Relaxed point defects in GeSi5N8 (Cc)

Each is one defect in a periodic cell, named by the atoms that it adds and removes. Nearby atoms may have rearranged, and its site needn't be the most stable one. Unless it was free, the lattice is the bulk crystal's, which may come from another functional.

One interstitial He atom (Ge2HeN16Si10), relaxed in r2SCAN with the lattice free:
29
Lattice="-0.0335 0.001 5.6832 7.8211 -0.0012 -0.0461 3.9095 6.7832 -0.0219" pbc="T T T"
N 7.789 4.562 0.562
Ge 9.2 3.434 0.84
Si 6.253 3.854 0.878
Si 8.059 6.24 0.883
N 6.643 2.152 1.084
N 2.705 4.692 1.116
N 6.408 6.778 1.088
N 5.617 4.482 2.358
N 8.882 6.459 2.422
Si 7.515 1.674 2.531
N 8.99 2.573 2.453
Si 10.426 5.634 2.517
Si 5.566 6.207 2.507
N 3.924 6.761 2.548
N 3.864 2.174 3.37
Si 4.133 0.506 3.736
Si 2.335 2.877 3.73
Ge 5.264 3.297 3.698
He 7.825 4.477 3.764
N 6.6 2.048 3.935
N 2.719 4.582 3.945
N 6.392 6.744 3.928
N 1.719 2.26 5.225
N 4.942 0.294 5.287
N 5.052 4.137 5.323
Si 1.645 0.534 5.371
Si 6.496 1.104 5.382
Si 3.587 5.058 5.396
N 3.908 6.761 5.388
